Relaxed crystal structures

Sc2NbN3 (P-3m1), relaxed in r2SCAN:
{"group": "P-3m1", "cell": {"a": 3.142, "c": 7.738}, "sites": [["Nb", "1a", 0, 0, 0], ["Sc", "2d", "1/3", "2/3", 0.3323], ["N", "2d", "1/3", "2/3", 0.8357], ["N", "1b", 0, 0, 0.5]]}

ScW2N4 (Pnnm), relaxed in r2SCAN:
{"group": "Pnnm", "cell": {"a": 5.009, "b": 10.759, "c": 2.946}, "sites": [["Sc", "2a", 0, 0, 0], ["W", "4g", 0.6514, 0.2434, 0], ["N", "4g", 0.3095, 0.143, 0], ["N", "4g", 0.3274, 0.3719, 0]]}

ScW2N4 (P-3m1), no spin, relaxed in r2SCAN:
{"group": "P-3m1", "cell": {"a": 2.969, "c": 10.377}, "sites": [["Sc", "1a", 0, 0, 0], ["N", "2d", "1/3", "2/3", 0.1279], ["W", "2d", "2/3", "1/3", 0.2605], ["N", "2d", "1/3", "2/3", 0.3647]]}

ScW2N4 (Pmma), no spin, relaxed in r2SCAN:
{"group": "Pmma", "cell": {"a": 10.725, "b": 2.955, "c": 4.967}, "sites": [["Sc", "2a", 0, 0, 0], ["W", "2e", 0.25, 0, 0.659], ["W", "2f", 0.25, 0.5, 0.1759], ["N", "4i", 0.1354, 0, 0.3295], ["N", "4j", 0.1331, 0.5, 0.8388]]}

ScHf3N4 (R-3m), relaxed in r2SCAN:
{"group": "R-3m", "cell": {"a": 3.192, "c": 62.638}, "sites": [["Sc", "6c", 0, 0, 0.3131], ["Hf", "6c", 0, 0, 0.0621], ["Hf", "6c", 0, 0, 0.1875], ["Hf", "6c", 0, 0, 0.4374], ["N", "3a", 0, 0, 0], ["N", "3b", 0, 0, 0.5], ["N", "6c", 0, 0, 0.1249], ["N", "6c", 0, 0, 0.2503], ["N", "6c", 0, 0, 0.3753]]}

ScHf3N4 (R-3m), relaxed in LDA:
{"group": "R-3m", "cell": {"a": 3.151, "c": 30.894}, "sites": [["Sc", "3a", 0, 0, 0], ["Hf", "3b", 0, 0, 0.5], ["Hf", "6c", 0, 0, 0.2505], ["N", "6c", 0, 0, 0.1247], ["N", "6c", 0, 0, 0.3753]]}

ScHf3N4 (P4/nmm), relaxed in LDA:
{"group": "P4/nmm", "origin": 2, "cell": {"a": 3.152, "c": 17.817}, "sites": [["Sc", "2c", 0.25, 0.25, 0.06], ["Hf", "2c", 0.25, 0.25, 0.3122], ["Hf", "2c", 0.25, 0.25, 0.563], ["Hf", "2c", 0.25, 0.25, 0.8156], ["N", "2c", 0.25, 0.25, 0.1858], ["N", "2c", 0.25, 0.25, 0.4376], ["N", "2c", 0.25, 0.25, 0.6889], ["N", "2c", 0.25, 0.25, 0.937]]}

Sc3Zr5N8 (R-3m), relaxed in LDA:
{"group": "R-3m", "cell": {"a": 3.174, "c": 62.252}, "sites": [["Sc", "3a", 0, 0, 0], ["Sc", "6c", 0, 0, 0.3737], ["Zr", "3b", 0, 0, 0.5], ["Zr", "6c", 0, 0, 0.1245], ["Zr", "6c", 0, 0, 0.2511], ["N", "6c", 0, 0, 0.0615], ["N", "6c", 0, 0, 0.1878], ["N", "6c", 0, 0, 0.3128], ["N", "6c", 0, 0, 0.4366]]}

Sc3Zr5N8 (R-3m), relaxed in r2SCAN:
{"group": "R-3m", "cell": {"a": 3.22, "c": 63.133}, "sites": [["Sc", "3a", 0, 0, 0], ["Sc", "6c", 0, 0, 0.3738], ["Zr", "3b", 0, 0, 0.5], ["Zr", "6c", 0, 0, 0.1245], ["Zr", "6c", 0, 0, 0.2509], ["N", "6c", 0, 0, 0.0617], ["N", "6c", 0, 0, 0.1877], ["N", "6c", 0, 0, 0.3128], ["N", "6c", 0, 0, 0.4366]]}

Sc2Hf5N7 (I4/mmm), relaxed in r2SCAN:
{"group": "I4/mmm", "cell": {"a": 3.192, "c": 31.583}, "sites": [["Hf", "2a", 0, 0, 0], ["Hf", "4e", 0, 0, 0.1445], ["Sc", "4e", 0, 0, 0.2844], ["Hf", "4e", 0, 0, 0.4284], ["N", "4e", 0, 0, 0.0721], ["N", "4e", 0, 0, 0.2138], ["N", "4e", 0, 0, 0.3564], ["N", "2b", 0, 0, 0.5]]}

Sc2Hf5N7 (R-3m), no spin, relaxed in r2SCAN:
{"group": "R-3m", "cell": {"a": 3.192, "c": 54.755}, "sites": [["Sc", "6c", 0, 0, 0.3565], ["Hf", "6c", 0, 0, 0.0711], ["Hf", "6c", 0, 0, 0.2144], ["Hf", "3b", 0, 0, 0.5], ["N", "3a", 0, 0, 0], ["N", "6c", 0, 0, 0.1428], ["N", "6c", 0, 0, 0.2854], ["N", "6c", 0, 0, 0.4283]]}

ScZr2N3 (P-3m1), relaxed in r2SCAN:
{"group": "P-3m1", "cell": {"a": 3.223, "c": 15.788}, "sites": [["Sc", "2d", "1/3", "2/3", 0.0806], ["Zr", "2c", 0, 0, 0.2479], ["Zr", "2d", "2/3", "1/3", 0.4154], ["N", "1a", 0, 0, 0], ["N", "2d", "2/3", "1/3", 0.1646], ["N", "2d", "1/3", "2/3", 0.3311], ["N", "1b", 0, 0, 0.5]]}
